Relaxed structures from a DFT study of gaseous ZrCpH2; name: (cyclopentadienyl)dihydridozirconium

They can include metastable forms and fragments. An ion may have rearranged or come apart. Learned potentials proposed many of the starting structures.

The neutral form of ZrCpH2 (5 C, 7 H and 1 Zr atoms, doublet), relaxed in ωB97X-D3(BJ):
13
pbc="F F F"
Zr -1.466 -0.25 -0.383
C 0.927 -0.319 -1.037
C 0.603 1.01 -0.644
C 0.29 0.997 0.745
C 0.446 -0.337 1.21
C 0.833 -1.142 0.113
H 1.223 -0.643 -2.035
H 0.58 1.884 -1.294
H 0.013 1.861 1.349
H 0.266 -0.686 2.227
H 1.001 -2.22 0.142
H -2.372 1.129 -1.334
H -2.345 -1.283 0.942

The cation of ZrCpH2 (5 C, 7 H and 1 Zr atoms, charge +1, singlet), relaxed in ωB97X-D3(BJ):
13
pbc="F F F"
Zr -0.587 -0.672 1.288
C -0.53 1.319 -0.041
C 0.792 1.092 0.444
C 1.283 -0.099 -0.153
C 0.254 -0.615 -0.985
C -0.857 0.268 -0.938
H -1.173 2.165 0.215
H 1.344 1.734 1.136
H 2.268 -0.541 -0.003
H 0.302 -1.546 -1.553
H -1.79 0.153 -1.488
H 0.747 -1.86 1.556
H -2.052 -1.399 0.523

The anion of ZrCpH2 (5 C, 7 H and 1 Zr atoms, charge -1, triplet), relaxed in ωB97X-D3(BJ):
13
pbc="F F F"
Zr -1.31 -0.067 -0.721
C 1.127 -0.182 -0.788
C 0.681 -1.2 0.116
C 0.122 -0.554 1.263
C 0.237 0.847 1.068
C 0.84 1.087 -0.194
H 1.623 -0.343 -1.746
H 0.776 -2.277 -0.029
H -0.293 -1.048 2.142
H -0.151 1.613 1.74
H 1.067 2.064 -0.622
H -2.655 1.165 0.032
H -2.065 -1.104 -2.261
